Relaxed structures from a DFT study of Al on Ga's site at the threading edge (a-type) dislocation in GaN (P63mc)

They can include metastable forms and reference structures, such as a clean host or a free molecule. Learned potentials proposed many of the starting structures, and made any amorphous part.

The defect in the dipole's cell (AlGa339N340, charge -2), relaxed in r2SCAN:
680
Lattice="27.1054 0 -0.0001 1.511 27.6512 -0.0001 0 0 10.3674" pbc="T T T"
Ga 17.976 9.813 0.003
Ga 21.074 9.776 0.003
Ga 14.912 9.947 0.002
Ga 24.162 9.856 0.003
Ga 27.193 10.046 0.003
Ga 11.896 10.132 0.002
Ga 19.524 12.556 0.003
Ga 22.574 12.577 0.004
Ga 16.499 12.697 0.004
Ga 25.586 12.768 0.004
Ga 13.503 12.899 0.003
Ga 1.442 13.058 0.002
Ga 10.528 13.125 0.003
Ga 4.451 13.266 0.002
Ga 7.514 13.287 0.003
Ga 18.065 15.425 0.002
Ga 24.007 15.468 0.002
Ga 15.086 15.666 0.003
Ga 26.973 15.768 0.003
Ga 12.084 15.865 0.004
Ga 2.892 15.974 0.004
Ga 9.048 16.016 0.005
Ga 5.968 16.056 0.004
Ga 16.736 18.419 0.005
Ga 25.324 18.479 0.005
Ga 13.703 18.607 0.004
Ga 1.268 18.684 0.005
Ga 10.625 18.748 0.004
Ga 4.376 18.796 0.004
Ga 7.507 18.816 0.004
Ga 18.851 21.109 0
Ga 9.118 21.543 0
Ga 5.891 21.558 -0.001
Ga 21.031 23.696 0.001
Ga 17.527 23.894 0
Ga 24.544 23.913 0
N 17.978 9.822 1.948
N 21.077 9.784 1.947
N 24.169 9.864 1.947
N 14.907 9.959 1.949
N 11.879 10.15 1.947
N 27.21 10.058 1.945
N 3.035 10.379 1.927
N 8.943 10.421 1.927
N 5.988 10.652 1.904
N 19.526 12.563 1.939
N 22.572 12.585 1.938
N 16.504 12.708 1.945
N 25.581 12.778 1.943
N 13.509 12.918 1.947
N 1.435 13.068 1.94
N 10.533 13.138 1.942
N 4.437 13.294 1.933
N 7.526 13.316 1.934
N 21.037 15.292 1.864
N 18.048 15.43 1.935
N 24.021 15.473 1.934
N 15.085 15.684 1.947
N 26.972 15.781 1.943
N 12.088 15.88 1.946
N 2.885 15.989 1.943
N 9.058 16.031 1.944
N 5.969 16.068 1.943
N 19.573 18.105 1.911
N 22.487 18.122 1.91
N 16.693 18.438 1.942
N 25.364 18.495 1.941
N 13.685 18.62 1.946
N 1.284 18.693 1.945
N 4.382 18.799 1.947
N 7.51 18.819 1.948
N 10.623 18.756 1.948
N 18.589 21.148 1.929
N 23.464 21.168 1.928
N 15.491 21.297 1.949
N 26.579 21.338 1.947
N 19.521 1.534 1.96
N 16.193 1.591 1.961
N 22.857 1.577 1.96
N 12.819 1.748 1.96
N 26.249 1.728 1.96
N 2.558 1.911 1.962
N 9.424 1.926 1.963
N 5.994 2.088 1.969
N 17.882 4.283 1.957
N 21.164 4.269 1.957
N 24.47 4.34 1.958
N 14.588 4.376 1.958
N 0.726 4.499 1.96
N 11.246 4.54 1.961
N 4.164 4.711 1.968
N 7.822 4.73 1.969
N 19.524 7.015 1.954
N 22.732 7.036 1.954
N 16.324 7.08 1.954
N 13.122 7.218 1.955
N 25.953 7.15 1.954
N 2.09 7.366 1.952
N 9.894 7.419 1.953
N 5.211 7.8 1.953
N 6.78 7.811 1.954
N 12.315 21.445 1.952
N 2.678 21.48 1.951
N 5.898 21.548 1.953
N 9.114 21.535 1.953
N 21.031 23.634 1.977
N 17.51 23.882 1.965
N 24.56 23.896 1.964
N 14.135 24.06 1.958
N 27.956 24.078 1.957
N 4.198 24.22 1.957
N 10.808 24.208 1.958
N 7.507 24.266 1.958
N 19.35 26.461 1.965
N 22.715 26.461 1.965
N 15.94 26.637 1.961
N 26.141 26.636 1.961
N 2.442 26.813 1.959
N 12.555 26.814 1.96
N 5.83 26.966 1.962
N 9.18 26.967 1.962
Ga 19.915 19.932 2.497
Ga 22.141 19.948 2.494
Ga 17.85 0.672 2.587
Ga 21.192 0.671 2.587
Ga 14.472 0.827 2.588
Ga 24.584 0.823 2.588
Ga 0.887 1 2.589
Ga 11.085 1.004 2.589
Ga 4.307 1.172 2.586
Ga 7.68 1.174 2.586
Ga 16.218 3.438 2.588
Ga 19.52 3.38 2.589
Ga 22.83 3.422 2.588
Ga 12.883 3.588 2.588
Ga 26.184 3.564 2.589
Ga 2.481 3.751 2.592
Ga 9.5 3.769 2.592
Ga 5.995 3.967 2.594
Ga 17.908 6.123 2.591
Ga 21.135 6.107 2.591
Ga 14.686 6.217 2.59
Ga 24.373 6.176 2.591
Ga 0.527 6.332 2.59
Ga 11.45 6.377 2.589
Ga 3.816 6.528 2.591
Ga 8.176 6.551 2.592
Ga 19.519 8.85 2.595
Ga 16.402 8.918 2.596
Ga 22.649 8.87 2.596
Ga 25.756 8.982 2.596
Ga 13.324 9.058 2.596
Ga 1.699 9.186 2.598
Ga 10.292 9.246 2.597
Ga 4.61 9.552 2.592
Ga 7.378 9.569 2.591
Ga 21.057 11.61 2.596
Ga 17.98 11.652 2.597
Ga 24.13 11.693 2.597
Ga 14.945 11.8 2.596
Ga 27.151 11.897 2.595
Ga 11.947 11.998 2.595
Ga 3.007 12.197 2.595
Ga 8.973 12.24 2.595
Ga 5.988 12.406 2.595
Ga 19.521 14.384 2.582
Ga 22.565 14.404 2.582
Ga 16.501 14.54 2.595
Ga 25.58 14.607 2.594
Ga 13.526 14.767 2.594
Ga 1.436 14.899 2.595
Ga 10.53 14.97 2.595
Ga 4.446 15.098 2.597
Ga 7.507 15.12 2.597
Ga 21.036 17.081 2.566
Ga 18.057 17.249 2.59
Ga 24.013 17.29 2.59
Ga 15.131 17.533 2.594
Ga 26.936 17.619 2.594
Ga 12.116 17.72 2.594
Ga 2.86 17.814 2.595
Ga 5.952 17.891 2.595
Ga 9.052 17.857 2.595
Ga 16.983 20.264 2.588
Ga 25.08 20.314 2.587
Ga 13.859 20.455 2.587
Ga 28.221 20.519 2.587
Ga 4.306 20.63 2.589
Ga 10.692 20.59 2.589
Ga 7.504 20.652 2.59
Ga 19.159 22.914 2.589
Ga 22.905 22.932 2.588
Ga 15.762 23.121 2.583
Ga 26.317 23.158 2.583
Ga 2.561 23.313 2.586
Ga 12.433 23.281 2.585
Ga 5.864 23.386 2.587
Ga 9.144 23.374 2.587
Ga 21.031 25.542 2.584
Ga 17.599 25.718 2.587
Ga 24.471 25.73 2.586
Ga 14.206 25.897 2.587
Ga 27.884 25.912 2.587
Ga 4.167 26.064 2.587
Ga 7.505 26.113 2.586
Ga 10.837 26.053 2.587
N 19.519 3.399 4.55
N 22.827 3.445 4.549
N 16.219 3.457 4.55
N 12.892 3.605 4.55
N 26.174 3.587 4.549
N 17.913 6.131 4.545
N 21.128 6.117 4.545
N 14.711 6.221 4.543
N 24.347 6.185 4.543
N 0.445 6.327 4.54
N 11.536 6.368 4.54
N 3.56 6.494 4.521
N 8.439 6.515 4.522
N 19.516 8.847 4.54
N 16.404 8.91 4.54
N 22.643 8.867 4.539
N 13.342 9.046 4.538
N 25.74 8.973 4.537
N 1.661 9.171 4.533
N 10.334 9.227 4.534
N 4.539 9.542 4.504
N 7.453 9.558 4.504
N 17.97 11.635 4.536
N 21.056 11.598 4.536
N 24.138 11.677 4.535
N 14.939 11.785 4.538
N 27.157 11.883 4.536
N 11.943 11.98 4.538
N 3.003 12.194 4.526
N 8.979 12.236 4.527
N 5.989 12.372 4.515
N 19.503 14.352 4.515
N 22.584 14.373 4.515
N 16.495 14.527 4.534
N 25.588 14.597 4.533
N 13.518 14.747 4.539
N 1.443 14.888 4.534
N 10.523 14.958 4.536
N 4.452 15.082 4.531
N 7.5 15.103 4.532
N 21.038 17.009 4.484
N 18.083 17.243 4.52
N 23.99 17.286 4.519
N 15.148 17.515 4.539
N 26.921 17.607 4.536
N 12.12 17.706 4.541
N 2.856 17.803 4.538
N 9.049 17.846 4.54
N 5.949 17.883 4.539
N 20.245 19.852 4.546
N 21.814 19.863 4.545
N 17.132 20.246 4.545
N 24.935 20.299 4.543
N 13.904 20.447 4.547
N 28.178 20.516 4.546
N 4.293 20.63 4.545
N 10.703 20.586 4.546
N 7.502 20.651 4.545
N 2.555 23.326 4.549
N 5.862 23.397 4.549
N 9.144 23.383 4.549
N 17.846 0.698 4.554
N 21.196 0.699 4.554
N 14.472 0.851 4.552
N 24.584 0.852 4.551
N 0.884 1.029 4.553
N 11.087 1.028 4.553
N 4.311 1.204 4.557
N 7.677 1.204 4.557
N 2.465 3.768 4.556
N 9.517 3.782 4.557
N 5.996 4.03 4.569
N 19.205 22.934 4.561
N 22.862 22.953 4.56
N 15.781 23.125 4.553
N 26.299 23.166 4.552
N 12.439 23.289 4.55
N 21.032 25.576 4.561
N 17.603 25.738 4.554
N 24.468 25.753 4.554
N 14.208 25.917 4.552
N 27.882 25.937 4.551
N 4.169 26.088 4.552
N 7.505 26.132 4.551
N 10.834 26.074 4.552
Ga 4.884 7.713 5.087
Ga 7.111 7.729 5.088
Ga 16.189 1.611 5.178
Ga 19.52 1.552 5.178
Ga 22.859 1.601 5.179
Ga 12.821 1.768 5.179
Ga 26.246 1.753 5.179
Ga 2.554 1.934 5.179
Ga 9.428 1.946 5.179
Ga 5.995 2.122 5.176
Ga 17.882 4.292 5.179
Ga 21.162 4.279 5.179
Ga 14.593 4.385 5.177
Ga 24.464 4.353 5.178
Ga 0.708 4.507 5.175
Ga 11.265 4.543 5.175
Ga 4.12 4.731 5.181
Ga 7.868 4.749 5.181
Ga 19.522 7.014 5.182
Ga 22.719 7.036 5.181
Ga 16.335 7.076 5.181
Ga 25.909 7.146 5.18
Ga 13.167 7.21 5.179
Ga 1.945 7.351 5.18
Ga 10.043 7.401 5.18
Ga 17.974 9.81 5.187
Ga 21.074 9.775 5.187
Ga 14.911 9.946 5.186
Ga 24.164 9.853 5.187
Ga 27.194 10.046 5.186
Ga 11.896 10.132 5.186
Ga 3.012 10.375 5.181
Ga 8.969 10.416 5.181
Ga 5.99 10.574 5.17
Ga 19.52 12.55 5.187
Ga 22.578 12.571 5.188
Ga 16.497 12.696 5.187
Ga 25.588 12.767 5.187
Ga 13.502 12.899 5.186
Ga 1.443 13.058 5.186
Ga 10.528 13.125 5.186
Ga 4.451 13.266 5.186
Ga 7.514 13.287 5.186
Ga 21.038 15.259 5.185
Ga 18.057 15.423 5.185
Ga 24.015 15.466 5.185
Ga 15.081 15.667 5.187
Ga 26.978 15.769 5.187
Ga 12.082 15.865 5.188
Ga 2.894 15.974 5.188
Ga 9.047 16.016 5.189
Ga 5.968 16.056 5.188
Ga 19.65 18.092 5.182
Ga 22.413 18.109 5.182
Ga 16.734 18.419 5.189
Ga 25.326 18.479 5.189
Ga 13.703 18.607 5.188
Ga 1.268 18.684 5.188
Ga 10.625 18.748 5.188
Ga 4.376 18.796 5.187
Ga 7.507 18.817 5.187
Ga 18.85 21.113 5.184
Ga 23.209 21.135 5.182
Ga 15.576 21.288 5.181
Ga 26.498 21.334 5.181
Ga 12.34 21.448 5.182
Ga 2.653 21.489 5.182
Ga 9.118 21.543 5.183
Ga 5.891 21.559 5.183
Ga 21.031 23.697 5.185
Ga 17.527 23.895 5.184
Ga 24.544 23.914 5.184
Ga 14.144 24.077 5.18
Ga 27.947 24.1 5.18
Ga 4.196 24.243 5.18
Ga 10.809 24.228 5.18
Ga 7.506 24.286 5.181
Ga 19.346 26.491 5.178
Ga 22.718 26.493 5.178
Ga 15.942 26.661 5.181
Ga 26.138 26.664 5.181
Ga 2.441 26.842 5.18
Ga 12.555 26.838 5.18
Ga 5.833 26.994 5.178
Ga 9.176 26.992 5.179
N 19.521 1.534 7.143
N 16.193 1.591 7.144
N 22.857 1.577 7.144
N 12.819 1.748 7.144
N 26.249 1.728 7.143
N 2.558 1.911 7.146
N 9.424 1.926 7.146
N 17.882 4.283 7.141
N 21.164 4.269 7.141
N 24.47 4.34 7.142
N 14.588 4.377 7.142
N 0.726 4.499 7.144
N 11.246 4.54 7.145
N 19.524 7.015 7.137
N 22.732 7.036 7.137
N 16.324 7.08 7.138
N 13.122 7.218 7.139
N 25.953 7.15 7.138
N 2.09 7.366 7.136
N 9.894 7.419 7.137
N 5.211 7.8 7.136
N 6.78 7.811 7.137
N 17.978 9.822 7.132
N 21.077 9.784 7.13
N 24.169 9.864 7.131
N 14.907 9.959 7.133
N 11.879 10.15 7.131
N 27.21 10.058 7.129
N 3.035 10.379 7.11
N 8.943 10.421 7.111
N 5.988 10.652 7.087
N 19.526 12.567 7.125
N 22.572 12.589 7.124
N 16.503 12.707 7.128
N 25.581 12.777 7.126
N 13.509 12.918 7.131
N 1.435 13.069 7.124
N 10.533 13.138 7.125
N 4.437 13.294 7.117
N 7.526 13.316 7.117
N 21.037 15.294 7.103
N 18.051 15.427 7.12
N 24.018 15.469 7.119
N 15.085 15.685 7.131
N 26.972 15.782 7.128
N 12.088 15.88 7.13
N 2.885 15.989 7.127
N 9.058 16.031 7.128
N 5.969 16.068 7.127
N 19.576 18.102 7.097
N 22.483 18.119 7.096
N 16.693 18.438 7.125
N 25.364 18.494 7.124
N 13.685 18.619 7.13
N 1.284 18.693 7.129
N 4.382 18.799 7.131
N 7.51 18.819 7.132
N 10.623 18.756 7.131
N 18.588 21.148 7.113
N 23.464 21.168 7.112
N 15.491 21.297 7.132
N 26.579 21.338 7.131
N 12.315 21.445 7.135
N 2.678 21.48 7.135
N 5.898 21.548 7.136
N 9.114 21.535 7.137
N 17.511 23.882 7.149
N 24.559 23.896 7.148
N 14.135 24.06 7.142
N 27.956 24.078 7.141
N 4.198 24.22 7.141
N 10.808 24.208 7.141
N 7.507 24.266 7.141
N 19.35 26.461 7.149
N 22.715 26.46 7.149
N 15.94 26.637 7.145
N 26.141 26.636 7.144
N 2.442 26.813 7.143
N 12.555 26.814 7.143
N 5.83 26.966 7.146
N 9.18 26.967 7.146
N 5.995 2.088 7.153
N 4.164 4.711 7.152
N 7.822 4.73 7.153
N 21.031 23.634 7.161
Ga 19.915 19.932 7.679
Ga 22.141 19.948 7.677
Ga 17.85 0.672 7.77
Ga 21.192 0.671 7.77
Ga 14.472 0.826 7.772
Ga 24.584 0.823 7.772
Ga 0.887 1 7.773
Ga 11.085 1.004 7.772
Ga 4.307 1.172 7.77
Ga 7.68 1.174 7.77
Ga 16.218 3.438 7.772
Ga 19.52 3.38 7.773
Ga 22.83 3.422 7.772
Ga 12.883 3.588 7.772
Ga 26.184 3.564 7.772
Ga 2.481 3.751 7.776
Ga 9.5 3.769 7.776
Ga 5.995 3.967 7.777
Ga 17.908 6.123 7.775
Ga 21.135 6.107 7.775
Ga 14.686 6.217 7.774
Ga 24.373 6.177 7.774
Ga 0.527 6.332 7.774
Ga 11.45 6.377 7.773
Ga 3.816 6.529 7.775
Ga 8.176 6.551 7.776
Ga 19.52 8.85 7.779
Ga 16.402 8.918 7.78
Ga 22.649 8.87 7.78
Ga 25.756 8.982 7.78
Ga 13.324 9.058 7.78
Ga 1.699 9.186 7.781
Ga 10.292 9.246 7.781
Ga 4.61 9.552 7.775
Ga 7.378 9.569 7.775
Ga 21.057 11.61 7.779
Ga 17.98 11.652 7.78
Ga 24.13 11.693 7.78
Ga 14.945 11.8 7.78
Ga 27.151 11.897 7.779
Ga 11.947 11.998 7.778
Ga 3.007 12.197 7.778
Ga 8.973 12.24 7.778
Ga 5.988 12.406 7.779
Ga 19.516 14.381 7.787
Ga 22.57 14.402 7.786
Ga 16.501 14.539 7.778
Ga 25.58 14.607 7.777
Ga 13.526 14.766 7.778
Ga 1.436 14.899 7.779
Ga 10.53 14.97 7.779
Ga 4.446 15.098 7.781
Ga 7.507 15.12 7.781
Ga 21.036 17.087 7.773
Ga 18.057 17.248 7.772
Ga 24.014 17.289 7.771
Ga 15.131 17.533 7.778
Ga 26.936 17.62 7.778
Ga 12.116 17.72 7.778
Ga 2.86 17.814 7.779
Ga 5.952 17.891 7.779
Ga 9.052 17.857 7.779
Ga 16.983 20.264 7.772
Ga 25.08 20.313 7.771
Ga 13.859 20.455 7.771
Ga 28.221 20.52 7.771
Ga 4.306 20.63 7.773
Ga 10.692 20.59 7.773
Ga 7.504 20.652 7.774
Ga 19.159 22.914 7.773
Ga 22.905 22.932 7.772
Ga 15.762 23.121 7.766
Ga 26.317 23.158 7.767
Ga 2.561 23.313 7.769
Ga 12.433 23.281 7.769
Ga 5.864 23.386 7.771
Ga 9.144 23.374 7.771
Ga 21.031 25.542 7.768
Ga 17.6 25.718 7.77
Ga 24.471 25.73 7.77
Ga 14.206 25.897 7.771
Ga 27.884 25.912 7.771
Ga 4.167 26.064 7.77
Ga 7.505 26.113 7.77
Ga 10.837 26.053 7.77
N 17.846 0.698 9.738
N 21.196 0.698 9.738
N 14.473 0.851 9.735
N 24.583 0.852 9.735
N 0.884 1.029 9.737
N 11.087 1.028 9.737
N 4.311 1.204 9.741
N 7.677 1.204 9.741
N 19.519 3.399 9.733
N 22.827 3.445 9.733
N 16.219 3.457 9.733
N 12.892 3.605 9.733
N 26.174 3.587 9.733
N 2.465 3.768 9.74
N 9.517 3.782 9.741
N 17.913 6.131 9.728
N 21.128 6.118 9.728
N 14.712 6.221 9.727
N 24.347 6.186 9.727
N 0.445 6.328 9.724
N 11.536 6.369 9.724
N 3.56 6.495 9.705
N 8.439 6.515 9.705
N 19.516 8.848 9.724
N 16.406 8.912 9.724
N 22.643 8.868 9.723
N 13.343 9.046 9.722
N 25.738 8.975 9.721
N 1.66 9.171 9.717
N 10.334 9.227 9.718
N 4.538 9.542 9.687
N 7.453 9.559 9.688
N 17.974 11.641 9.719
N 21.056 11.598 9.717
N 24.134 11.683 9.718
N 14.941 11.786 9.722
N 27.155 11.884 9.719
N 11.944 11.981 9.722
N 3.002 12.194 9.71
N 8.979 12.236 9.711
N 5.989 12.372 9.699
N 19.542 14.372 9.724
N 22.546 14.393 9.723
N 16.504 14.528 9.717
N 25.579 14.598 9.716
N 13.522 14.747 9.723
N 1.439 14.888 9.718
N 10.525 14.958 9.72
N 4.451 15.082 9.715
N 7.5 15.103 9.716
N 21.038 16.973 9.696
N 18.084 17.244 9.7
N 23.99 17.286 9.699
N 15.149 17.515 9.723
N 26.919 17.607 9.72
N 12.12 17.706 9.725
N 2.855 17.803 9.722
N 9.049 17.846 9.724
N 5.948 17.882 9.723
N 20.246 19.844 9.728
N 21.814 19.855 9.727
N 17.132 20.246 9.728
N 24.935 20.299 9.727
N 13.905 20.447 9.731
N 28.177 20.516 9.729
N 4.293 20.63 9.729
N 10.703 20.586 9.73
N 7.502 20.651 9.729
N 19.206 22.931 9.745
N 22.861 22.95 9.744
N 15.781 23.125 9.736
N 26.299 23.165 9.735
N 2.555 23.325 9.733
N 12.439 23.289 9.734
N 5.862 23.397 9.732
N 9.144 23.382 9.733
N 21.032 25.575 9.744
N 17.604 25.737 9.738
N 24.467 25.753 9.738
N 14.208 25.916 9.736
N 27.882 25.937 9.735
N 4.169 26.088 9.736
N 7.505 26.131 9.735
N 10.834 26.074 9.736
N 5.996 4.03 9.753
Ga 4.884 7.713 10.271
Ga 7.11 7.729 10.271
Ga 16.19 1.612 10.362
Ga 19.52 1.552 10.362
Ga 22.859 1.601 10.362
Ga 12.821 1.768 10.362
Ga 26.246 1.753 10.363
Ga 2.554 1.934 10.362
Ga 9.428 1.946 10.362
Ga 5.995 2.122 10.36
Ga 17.882 4.292 10.363
Ga 21.162 4.28 10.363
Ga 14.594 4.385 10.361
Ga 24.464 4.353 10.361
Ga 0.708 4.508 10.359
Ga 11.265 4.544 10.358
Ga 4.12 4.731 10.364
Ga 7.868 4.749 10.365
Ga 19.522 7.015 10.366
Ga 22.719 7.037 10.365
Ga 16.335 7.078 10.365
Ga 25.909 7.147 10.363
Ga 13.168 7.211 10.362
Ga 1.945 7.351 10.363
Ga 10.043 7.401 10.363
Ga 3.011 10.375 10.365
Ga 8.969 10.416 10.365
Ga 5.99 10.574 10.354
Al 21.038 15.261 10.358
Ga 19.652 18.084 10.365
Ga 22.41 18.102 10.366
Ga 23.208 21.131 10.366
Ga 15.577 21.288 10.365
Ga 26.498 21.334 10.365
Ga 12.341 21.448 10.366
Ga 2.652 21.489 10.366
Ga 14.145 24.077 10.364
Ga 27.947 24.1 10.364
Ga 4.196 24.243 10.364
Ga 10.809 24.228 10.364
Ga 7.506 24.286 10.364
Ga 19.346 26.491 10.362
Ga 22.718 26.492 10.362
Ga 15.942 26.66 10.364
Ga 26.138 26.664 10.364
Ga 2.441 26.842 10.363
Ga 12.555 26.838 10.363
Ga 5.833 26.994 10.362
Ga 9.176 26.992 10.362
